Relaxed point defects in SrSmSbS4 (Pnma)

Each is one defect in a periodic cell, named by the atoms that it adds and removes. Nearby atoms may have rearranged, and its site needn't be the most stable one. Unless it was free, the lattice is the bulk crystal's, which may come from another functional.

Sm in place of one S atom (S47Sb12Sm13Sr12, charge -2, atomic moments summing to 0.5 μB), loosely relaxed in r2SCAN+rVV10:
84
Lattice="11.5226 0 0 0 12.1531 0 0 0 14.4443" pbc="T T T"
S 9.478 1 0.029
S 9.442 5.048 0.006
S 9.441 9.107 0.008
S 1.936 3.182 0.249
S 1.954 10.986 0.236
S 2.034 7.091 0.297
Sm 7.048 1.011 1.406
S 5.16 3.033 1.367
Sm 7.031 5.058 1.446
S 5.168 7.084 1.447
Sm 7.029 9.11 1.445
S 5.167 11.141 1.368
Sb 10.773 3.03 1.563
Sb 10.796 7.103 1.635
Sb 10.758 11.182 1.567
Sr 2.971 1.009 2.07
Sr 3.056 5.064 2.23
Sr 3.06 9.107 2.23
S 8.51 3.023 2.828
S 8.513 7.086 2.836
S 8.51 11.147 2.829
S 0.071 1.01 3.102
S 0.05 5.067 3.113
S 0.051 9.105 3.114
S 5.601 1.01 3.949
S 5.833 5.019 4.215
S 5.833 9.154 4.213
S 2.675 3.015 4.427
S 2.717 7.084 4.441
S 2.677 11.152 4.426
Sr 8.954 1.009 4.975
Sr 8.865 5.051 5.019
Sr 8.865 9.115 5.021
Sb 4.932 3 5.487
Sb 4.926 11.149 5.494
Sm 1.231 5.076 5.848
Sb 4.833 7.073 5.768
Sm 1.231 9.093 5.849
Sm 1.245 1.007 5.94
S 10.874 7.086 5.925
S 10.931 3.035 5.994
S 10.93 11.132 5.995
S 7.933 3.038 7.098
S 7.801 7.078 7.111
S 7.931 11.136 7.095
S 3.637 5.16 7.287
S 3.645 9.034 7.279
Sb 6.416 1.012 7.394
S 3.509 1.014 7.519
S 0.503 5.106 8.53
S 0.504 9.065 8.534
S 0.465 1.008 8.637
Sm 10.139 7.084 8.653
Sm 10.185 3.027 8.786
Sb 6.476 5.158 8.79
Sb 6.477 9.011 8.789
Sm 10.186 11.141 8.785
Sr 2.463 3.153 9.462
Sr 2.548 7.09 9.472
Sr 2.468 11.028 9.458
S 8.625 5.076 10.071
S 8.627 9.092 10.069
S 8.673 1.007 10.216
S 5.586 7.086 10.209
S 5.284 3.563 10.33
S 5.292 10.614 10.327
Sm 5.908 1.014 10.392
S 11.385 3.158 11.433
S 11.298 7.09 11.394
S 11.388 11.027 11.434
Sb 2.796 1.012 11.762
S 2.878 5.18 11.755
S 2.883 9.002 11.752
Sr 8.414 7.086 12.341
Sr 8.603 3.046 12.412
Sr 8.602 11.122 12.41
Sb 0.639 5.034 12.868
Sb 0.652 9.163 12.878
S 6.334 1.019 13.11
Sm 4.322 3.207 13.203
S 6.347 5.123 13.198
Sm 4.381 7.091 13.221
S 6.35 9.055 13.198
Sm 4.33 10.975 13.2

Sm in place of one Sr atom (S48Sb12Sm13Sr11, charge +1), relaxed in r2SCAN+rVV10:
84
Lattice="11.5226 0 0 0 12.1531 0 0 0 14.4443" pbc="T T T"
S 2.058 7.093 0.082
S 2.103 2.873 0.193
S 2.097 11.289 0.183
S 5.176 7.087 1.324
S 5.137 11.199 1.346
Sm 7.106 1.01 1.382
S 5.142 2.98 1.35
Sm 7.05 5.049 1.412
Sm 7.047 9.125 1.413
Sb 10.768 3.041 1.557
Sb 10.725 7.078 1.571
Sb 10.76 11.112 1.556
Sm 3.163 1.012 2.192
Sr 3.085 5.072 2.169
Sr 3.086 9.104 2.169
S 8.565 3.015 2.805
S 8.527 7.087 2.799
S 8.56 11.159 2.807
S 0.274 1.014 2.971
S 0.11 5.069 3.03
S 0.108 9.108 3.03
S 5.779 1.016 4.096
S 5.855 5.064 4.165
S 5.854 9.12 4.166
S 2.772 2.997 4.354
S 2.762 7.092 4.408
S 2.771 11.184 4.354
Sr 8.835 5.06 5.044
Sr 8.836 9.114 5.045
Sr 8.794 1.011 5.076
Sb 4.962 3.047 5.631
Sb 4.961 7.093 5.632
Sb 4.963 11.144 5.631
Sm 1.274 1.016 5.823
Sm 1.269 5.063 5.808
Sm 1.269 9.122 5.807
S 10.918 3.03 5.886
S 10.923 7.092 5.885
S 10.918 11.154 5.886
S 7.79 3.038 7.144
S 7.802 7.087 7.139
S 7.79 11.132 7.143
S 3.697 1.017 7.278
S 3.692 5.038 7.257
S 3.694 9.145 7.256
S 0.579 1.013 8.543
S 0.583 5.074 8.53
S 0.585 9.102 8.53
Sm 10.225 3.039 8.605
Sm 10.214 7.088 8.584
Sm 10.226 11.138 8.604
Sb 6.531 1.012 8.819
Sb 6.545 5.064 8.809
Sb 6.546 9.112 8.808
Sr 2.661 3.04 9.397
Sr 2.685 7.091 9.381
Sr 2.663 11.146 9.395
S 8.748 1.012 10.021
S 8.747 5.071 10.027
S 8.749 9.108 10.027
S 5.647 3.041 10.274
S 5.646 7.088 10.281
S 5.648 11.134 10.274
S 11.421 3.075 11.408
S 11.415 7.089 11.445
S 11.422 11.107 11.408
S 2.99 1.015 11.636
S 2.973 5.06 11.664
S 2.974 9.124 11.66
Sr 8.435 3.042 12.264
Sr 8.392 7.091 12.278
Sr 8.436 11.141 12.264
Sb 0.791 1.015 12.882
Sb 0.762 5.093 12.857
Sb 0.772 9.1 12.865
S 6.368 1.015 13.13
Sm 4.467 3.021 13.062
Sm 4.466 7.092 13.066
Sm 4.468 11.163 13.058
S 6.335 5.045 13.156
S 6.337 9.137 13.156
S 9.509 1.016 14.351
S 9.455 5.065 14.373
S 9.456 9.126 14.377

Sb in place of one S atom (S47Sb13Sm12Sr12, charge -1), loosely relaxed in r2SCAN+rVV10:
84
Lattice="11.5226 0 0 0 12.1531 0 0 0 14.4443" pbc="T T T"
S 2.064 3.025 0.082
S 2.085 7.089 0.093
S 2.064 11.155 0.081
S 5.185 3.045 1.309
S 5.181 7.085 1.267
S 5.184 11.127 1.311
Sm 7.054 1.009 1.385
Sm 7.07 5.075 1.375
Sm 7.069 9.094 1.378
Sb 10.734 3.052 1.567
Sb 10.779 7.09 1.564
Sb 10.734 11.129 1.569
Sr 3.111 1.011 2.181
Sr 3.124 5.07 2.184
Sr 3.122 9.103 2.185
S 8.537 3.039 2.794
S 8.588 7.085 2.766
S 8.537 11.133 2.795
S 0.095 1.011 3.025
S 0.119 5.064 3.029
S 0.119 9.111 3.029
S 5.863 1.015 4.132
S 5.918 5.195 4.065
S 5.924 8.984 4.067
S 2.733 3.041 4.379
S 2.777 7.088 4.416
S 2.733 11.133 4.379
Sr 8.795 1.008 5.048
Sr 8.832 5.073 5.035
Sr 8.831 9.096 5.037
Sb 5.073 7.088 5.513
Sb 4.95 3.011 5.637
Sb 4.95 11.168 5.637
Sm 1.207 1.011 5.752
Sm 1.309 5.052 5.839
Sm 1.309 9.123 5.84
S 10.882 3.055 5.9
S 10.945 7.089 5.886
S 10.882 11.12 5.9
S 7.814 7.08 7.114
S 7.748 2.979 7.161
S 7.747 11.19 7.159
S 3.702 4.992 7.326
S 3.702 9.193 7.329
Sb 3.898 1.013 7.42
S 0.588 1.01 8.496
S 0.557 5.073 8.537
S 0.557 9.099 8.538
Sm 10.201 3.013 8.626
Sm 10.2 7.085 8.587
Sm 10.2 11.161 8.625
Sb 6.512 1.011 8.82
Sb 6.497 5.044 8.809
Sb 6.49 9.128 8.81
Sr 2.684 7.09 9.356
Sr 2.557 3.111 9.531
Sr 2.556 11.069 9.53
S 8.731 5.062 10.013
S 8.729 9.111 10.01
S 8.886 1.011 10.108
S 5.638 3.083 10.304
S 5.631 7.086 10.259
S 5.638 11.085 10.306
S 11.453 3.068 11.414
S 11.418 7.089 11.413
S 11.453 11.107 11.415
S 2.997 1.012 11.672
S 2.988 5.098 11.671
S 2.987 9.079 11.672
Sr 8.445 7.089 12.249
Sr 8.443 3.03 12.252
Sr 8.443 11.145 12.251
Sb 0.804 1.009 12.901
Sb 0.784 5.081 12.891
Sb 0.783 9.094 12.894
S 6.352 1.012 13.12
Sm 4.487 3.054 13.057
S 6.378 5.069 13.112
Sm 4.489 7.089 13.052
S 6.375 9.108 13.114
Sm 4.488 11.126 13.059
S 9.487 5.053 14.348
S 9.484 9.117 14.349
S 9.469 1.009 14.366

Sr in place of one Sm atom (S96Sb24Sm23Sr25, charge -1), relaxed in r2SCAN+rVV10:
168
Lattice="-11.5226 -12.1531 0 11.5226 -12.1531 0 -11.5226 0 14.4443" pbc="T T T"
S 2.061 -21.275 0.07
S 2.063 -17.216 0.075
S -9.462 -13.152 0.069
S 2.047 -13.16 0.076
S 2.046 -9.113 0.077
S 2.061 -5.058 0.075
S -6.347 -17.227 1.312
S 5.178 -17.209 1.311
S -6.34 -13.174 1.314
S 5.165 -13.167 1.316
S -6.34 -9.109 1.313
S 5.164 -9.117 1.315
Sm -4.469 -19.248 1.386
Sm -4.465 -15.201 1.394
Sm 7.056 -15.19 1.386
Sm -4.47 -11.143 1.397
Sm 7.045 -11.142 1.391
Sm -4.464 -7.083 1.394
Sb -0.796 -21.286 1.561
Sb -0.788 -17.24 1.577
Sb -0.792 -13.173 1.588
Sb -0.793 -9.109 1.586
Sb -0.785 -5.041 1.578
Sb -0.794 -0.993 1.562
Sr -8.423 -15.202 2.162
Sr 3.089 -15.19 2.175
Sr -8.419 -11.139 2.198
Sr 3.084 -11.139 2.173
Sr -8.422 -7.077 2.162
Sr 3.088 -7.09 2.175
S -2.992 -21.271 2.797
S -2.982 -17.225 2.807
S -2.99 -13.171 2.816
S -2.99 -9.113 2.816
S -2.981 -5.058 2.807
S -2.99 -1.012 2.796
S 0.116 -19.253 3.024
S 0.108 -15.197 3.046
S -11.442 -11.141 2.989
S 0.106 -11.142 3.049
S 0.108 -7.088 3.046
S 0.117 -3.031 3.025
S -5.66 -19.244 4.168
S -5.619 -15.227 4.171
S -5.65 -11.139 4.163
S 5.878 -11.138 4.174
S -5.62 -7.049 4.17
S -5.659 -3.034 4.167
S -8.751 -17.22 4.409
S 2.772 -17.211 4.41
S -8.712 -13.229 4.373
S 2.765 -13.162 4.405
S 2.765 -9.116 4.406
S -8.713 -9.049 4.373
Sr -14.161 -11.141 5.048
Sr -2.694 -19.24 5.058
Sr -2.664 -15.195 5.054
Sr -2.676 -11.141 5.053
Sr -2.665 -7.088 5.053
Sr -2.692 -3.043 5.058
Sb -6.554 -21.272 5.638
Sb -6.548 -17.213 5.628
Sb -6.55 -13.181 5.627
Sb 4.968 -13.164 5.637
Sb -6.554 -9.102 5.63
Sb -6.546 -5.07 5.626
Sm -10.248 -15.175 5.824
Sm 1.292 -15.188 5.83
Sr -10.194 -11.139 5.828
Sm 1.29 -11.138 5.827
Sm -10.249 -7.102 5.824
Sm 1.292 -7.088 5.83
S -0.589 -17.21 5.901
S -12.183 -13.235 5.915
S -0.592 -13.162 5.91
S -0.592 -9.115 5.91
S -12.183 -9.043 5.915
S -0.588 -5.068 5.9
S -3.757 -21.299 7.174
S -3.707 -17.223 7.153
S -3.708 -13.16 7.155
S -15.28 -13.142 7.174
S -3.708 -9.127 7.155
S -3.706 -5.065 7.153
S -7.817 -19.254 7.298
S -7.811 -15.18 7.29
S 3.711 -11.136 7.289
S -7.811 -7.095 7.29
S -7.817 -3.017 7.297
S -7.623 -11.135 7.384
S -10.935 -19.243 8.54
S -10.923 -15.193 8.549
S 0.587 -15.193 8.54
S 0.599 -11.142 8.536
S -10.924 -7.09 8.55
Sm -12.81 -17.215 8.61
Sm -1.288 -17.223 8.61
Sm -12.807 -13.161 8.611
Sm -1.296 -13.16 8.624
S -10.945 -11.142 8.639
Sm -12.807 -9.123 8.61
Sm -1.296 -9.124 8.625
Sb -4.978 -19.254 8.815
Sb -4.976 -15.188 8.809
Sb -16.494 -11.141 8.804
Sb -4.99 -11.138 8.793
Sb -4.976 -7.093 8.809
Sb -4.977 -3.028 8.814
Sr -8.852 -21.264 9.394
Sr -8.849 -17.211 9.388
Sr -8.842 -13.153 9.388
Sr 2.67 -13.167 9.395
Sr -8.843 -9.125 9.388
Sr -8.85 -5.067 9.388
S -14.295 -15.191 10.031
S -2.771 -15.197 10.031
S -14.305 -11.142 10.04
S -2.74 -11.141 10.05
S -14.295 -7.093 10.031
S -2.772 -7.086 10.031
S -5.879 -21.251 10.285
S -5.875 -17.21 10.274
S -17.4 -13.187 10.286
S -5.867 -13.176 10.278
S -5.867 -9.107 10.279
S -5.875 -5.075 10.274
S -11.624 -21.257 11.402
S -11.636 -17.215 11.401
S -11.647 -13.177 11.423
S -0.1 -13.173 11.402
S -11.648 -9.101 11.422
S -11.636 -5.062 11.401
S -8.527 -23.292 11.63
S -8.536 -19.235 11.634
S -8.542 -15.185 11.635
S -8.538 -11.139 11.641
S -8.543 -7.092 11.636
S -8.536 -3.043 11.634
Sr -14.621 -17.216 12.267
Sr -3.098 -17.22 12.266
Sr -14.622 -13.169 12.273
Sr -3.097 -13.163 12.256
Sr -14.623 -9.114 12.273
Sr -3.098 -9.118 12.257
Sb -10.72 -23.293 12.861
Sb -10.733 -19.238 12.861
Sb -10.741 -15.187 12.866
Sb -10.742 -11.14 12.863
Sb -10.745 -7.093 12.865
Sb -10.733 -3.041 12.861
Sm -7.055 -17.207 13.05
S -16.698 -15.199 13.131
S -5.176 -15.182 13.124
Sm -18.573 -13.169 13.052
Sm -7.06 -13.162 13.052
S -16.699 -11.139 13.13
S -5.179 -11.138 13.126
Sm -18.573 -9.107 13.053
Sm -7.062 -9.114 13.052
S -16.696 -7.078 13.131
S -5.178 -7.095 13.125
Sm -7.056 -5.069 13.05
S -13.59 -19.218 14.354
S -13.58 -15.184 14.371
S -13.58 -11.144 14.375
S -2.067 -11.144 14.359
S -13.578 -7.103 14.371
S -13.588 -3.068 14.353
